Relaxed structures from a DFT study of these cases:
- a parallel bilayer of BN in Ab Bc stacking; at +1% biaxial strain, sites lettered from the bottom, anions in capitals
- a parallel bilayer of BN midway between Ab Bc and Ab Ca stacking; at +1% biaxial strain, sites lettered from the bottom, anions in capitals
- a parallel bilayer of BN in Ab Ab stacking; at +1% biaxial strain, sites lettered from the bottom, anions in capitals
- a parallel bilayer of BN sliding from Ab Bc to Ab Ca stacking; at +1% biaxial strain, sites lettered from the bottom, anions in capitals
- a parallel bilayer of BN with its upper layer shifted 1/6 of the cell's long diagonal from Ab Ab stacking; at +1% biaxial strain, sites lettered from the bottom, anions in capitals
- a parallel bilayer of BN with its upper layer shifted 5/12 of the cell's long diagonal from Ab Ab stacking; at +1% biaxial strain, sites lettered from the bottom, anions in capitals

They can include metastable forms, forms that only their symmetry keeps from distorting, and reference structures, such as a clean host or a free molecule. Many lattices were held, and may come from another functional.

A free-standing sheet (2 B and 2 N atoms), relaxed in r2SCAN+rVV10:
4
Lattice="2.1849 -1.2614 0 2.1849 1.2614 0 0 0 18" pbc="T T F"
N 0 0 7.205
B 1.457 0 7.206
N 0 0 10.795
B 1.457 0 10.794

A free-standing sheet (2 B and 2 N atoms), relaxed in r2SCAN+rVV10 with the layers' lateral shift held:
4
Lattice="2.1849 -1.2614 0 2.1849 1.2614 0 0 0 18" pbc="T T F"
N 0 0 7.277
B 1.457 0 7.279
N 0.729 0 10.723
B 2.185 0 10.721

A free-standing sheet (2 B and 2 N atoms), relaxed in r2SCAN+rVV10:
4
Lattice="2.1849 -1.2614 0 2.1849 1.2614 0 0 0 18" pbc="T T F"
N 0 0 7.352
B 1.457 0 7.354
N 1.457 0 10.647
B 2.913 0 10.646

A free-standing sheet (2 B and 2 N atoms), relaxed in r2SCAN+rVV10 with the layers' lateral shift held:
4
Lattice="2.1849 -1.2614 0 2.1849 1.2614 0 0 0 18" pbc="T T F"
N 0 0 7.341
B 1.457 0 7.343
N 1.821 0 10.659
B 3.277 0 10.657

A free-standing sheet (2 B and 2 N atoms), relaxed in r2SCAN+rVV10 with the layers' lateral shift held:
4
Lattice="2.1849 -1.2614 0 2.1849 1.2614 0 0 0 18" pbc="T T F"
N 0 0 7.332
B 1.457 0 7.334
N 2.185 0 10.668
B 3.642 0 10.666

A free-standing sheet (1 B and 1 N atoms), relaxed in r2SCAN+rVV10:
2
Lattice="2.1849 -1.2614 0 2.1849 1.2614 0 0 0 18" pbc="T T F"
N 0 0 9
B 1.457 0 9

A free-standing sheet (1 B and 1 N atoms), relaxed in r2SCAN+rVV10:
2
Lattice="2.1696 -1.2614 0 2.1696 1.2614 0 0 0 14" pbc="T T F"
B 1.447 0 7
N 4.338 0 7

A free-standing sheet (1 B and 1 N atoms), relaxed in r2SCAN+rVV10:
2
Lattice="2.2002 -1.2614 0 2.2002 1.2614 0 0 0 14" pbc="T T F"
N 0.001 0 7
B 1.466 0 7

A free-standing sheet (2 B and 2 N atoms), relaxed in rev-vdW-DF2:
4
Lattice="2.1943 -1.2669 0 2.1943 1.2669 0 0 0 18" pbc="T T F"
N 0 0 7.213
B 1.463 0 7.213
N 0 0 10.787
B 1.463 0 10.787

A free-standing sheet (2 B and 2 N atoms), relaxed in rev-vdW-DF2 with the layers' lateral shift held:
4
Lattice="2.1943 -1.2669 0 2.1943 1.2669 0 0 0 18" pbc="T T F"
N 0 0 7.283
B 1.463 0 7.284
N 0.732 0 10.717
B 2.194 0 10.717

A free-standing sheet (2 B and 2 N atoms), relaxed in rev-vdW-DF2:
4
Lattice="2.1943 -1.2669 0 2.1943 1.2669 0 0 0 18" pbc="T T F"
N 0 0 7.357
B 1.463 0 7.358
N 1.463 0 10.642
B 2.926 0 10.642

A free-standing sheet (2 B and 2 N atoms), relaxed in rev-vdW-DF2 with the layers' lateral shift held:
4
Lattice="2.1943 -1.2669 0 2.1943 1.2669 0 0 0 18" pbc="T T F"
N 0 0 7.346
B 1.463 0 7.347
N 1.828 0 10.653
B 3.292 0 10.653

A free-standing sheet (2 B and 2 N atoms), relaxed in rev-vdW-DF2 with the layers' lateral shift held:
4
Lattice="2.1943 -1.2669 0 2.1943 1.2669 0 0 0 18" pbc="T T F"
N 0 0 7.337
B 1.463 0 7.338
N 2.194 0 10.663
B 3.657 0 10.662

A free-standing sheet (1 B and 1 N atoms), relaxed in rev-vdW-DF2:
2
Lattice="2.1943 -1.2669 0 2.1943 1.2669 0 0 0 18" pbc="T T F"
N 0 0 9
B 1.463 0 9

A free-standing sheet (1 B and 1 N atoms), relaxed in rev-vdW-DF2:
2
Lattice="2.179 -1.2669 0 2.179 1.2669 0 0 0 14" pbc="T T F"
B 1.454 0 7
N 4.357 0 7

A free-standing sheet (1 B and 1 N atoms), relaxed in rev-vdW-DF2:
2
Lattice="2.2097 -1.2669 0 2.2097 1.2669 0 0 0 14" pbc="T T F"
N 0.001 0 7
B 1.472 0 7

A free-standing sheet (2 B and 2 N atoms), relaxed in optB86b-vdW:
4
Lattice="2.1956 -1.2676 0 2.1956 1.2676 0 0 0 18" pbc="T T F"
N 0 0 7.222
B 1.464 0 7.222
N 0 0 10.778
B 1.464 0 10.778

A free-standing sheet (2 B and 2 N atoms), relaxed in optB86b-vdW with the layers' lateral shift held:
4
Lattice="2.1956 -1.2676 0 2.1956 1.2676 0 0 0 18" pbc="T T F"
N 0 0 7.291
B 1.464 0 7.292
N 0.732 0 10.708
B 2.195 0 10.708

A free-standing sheet (2 B and 2 N atoms), relaxed in optB86b-vdW:
4
Lattice="2.1956 -1.2676 0 2.1956 1.2676 0 0 0 18" pbc="T T F"
N 0 0 7.366
B 1.464 0 7.367
N 1.464 0 10.634
B 2.928 0 10.633

A free-standing sheet (2 B and 2 N atoms), relaxed in optB86b-vdW with the layers' lateral shift held:
4
Lattice="2.1956 -1.2676 0 2.1956 1.2676 0 0 0 18" pbc="T T F"
N 0 0 7.355
B 1.464 0 7.356
N 1.829 0 10.645
B 3.294 0 10.644

A free-standing sheet (2 B and 2 N atoms), relaxed in optB86b-vdW with the layers' lateral shift held:
4
Lattice="2.1956 -1.2676 0 2.1956 1.2676 0 0 0 18" pbc="T T F"
N 0 0 7.346
B 1.464 0 7.347
N 2.195 0 10.654
B 3.66 0 10.653

A free-standing sheet (1 B and 1 N atoms), relaxed in optB86b-vdW:
2
Lattice="2.1956 -1.2676 0 2.1956 1.2676 0 0 0 18" pbc="T T F"
N 0 0 9
B 1.464 0 9

A free-standing sheet (1 B and 1 N atoms), relaxed in optB86b-vdW:
2
Lattice="2.1803 -1.2676 0 2.1803 1.2676 0 0 0 14" pbc="T T F"
B 1.454 0 7
N 4.36 0 7

A free-standing sheet (1 B and 1 N atoms), relaxed in optB86b-vdW:
2
Lattice="2.211 -1.2676 0 2.211 1.2676 0 0 0 14" pbc="T T F"
N 0.001 0 7
B 1.473 0 7

A free-standing sheet (2 B and 2 N atoms), relaxed in LDA:
4
Lattice="2.1775 -1.2572 0 2.1775 1.2572 0 0 0 18" pbc="T T F"
N 0 0 7.204
B 1.452 0 7.205
N 0 0 10.796
B 1.452 0 10.795

A free-standing sheet (2 B and 2 N atoms), relaxed in LDA with the layers' lateral shift held:
4
Lattice="2.1775 -1.2572 0 2.1775 1.2572 0 0 0 18" pbc="T T F"
N 0 0 7.294
B 1.452 0 7.296
N 0.726 0 10.706
B 2.177 0 10.704

A free-standing sheet (2 B and 2 N atoms), relaxed in LDA:
4
Lattice="2.1775 -1.2572 0 2.1775 1.2572 0 0 0 18" pbc="T T F"
N 0 0 7.388
B 1.452 0 7.391
N 1.452 0 10.611
B 2.903 0 10.61

A free-standing sheet (2 B and 2 N atoms), relaxed in LDA with the layers' lateral shift held:
4
Lattice="2.1775 -1.2572 0 2.1775 1.2572 0 0 0 18" pbc="T T F"
N 0 0 7.375
B 1.452 0 7.377
N 1.814 0 10.625
B 3.267 0 10.623

A free-standing sheet (2 B and 2 N atoms), relaxed in LDA with the layers' lateral shift held:
4
Lattice="2.1775 -1.2572 0 2.1775 1.2572 0 0 0 18" pbc="T T F"
N 0 0 7.363
B 1.452 0 7.365
N 2.177 0 10.637
B 3.629 0 10.635

A free-standing sheet (1 B and 1 N atoms), relaxed in LDA:
2
Lattice="2.1775 -1.2572 0 2.1775 1.2572 0 0 0 18" pbc="T T F"
N 0 0 9
B 1.452 0 9

A free-standing sheet (1 B and 1 N atoms), relaxed in LDA:
2
Lattice="2.1623 -1.2572 0 2.1623 1.2572 0 0 0 14" pbc="T T F"
B 1.443 0 7
N 4.324 0 7

A free-standing sheet (1 B and 1 N atoms), relaxed in LDA:
2
Lattice="2.1928 -1.2572 0 2.1928 1.2572 0 0 0 14" pbc="T T F"
N 0.001 0 7
B 1.461 0 7

A free-standing sheet (2 B and 2 N atoms), relaxed in r2SCAN+rVV10 with the layers' lateral shift held:
4
Lattice="2.1849 -1.2614 0 2.1849 1.2614 0 0 0 18" pbc="T T F"
N 2.185 -1.261 7.311
B 1.457 0 7.312
N 2.185 0.315 10.689
B 3.642 0.316 10.688
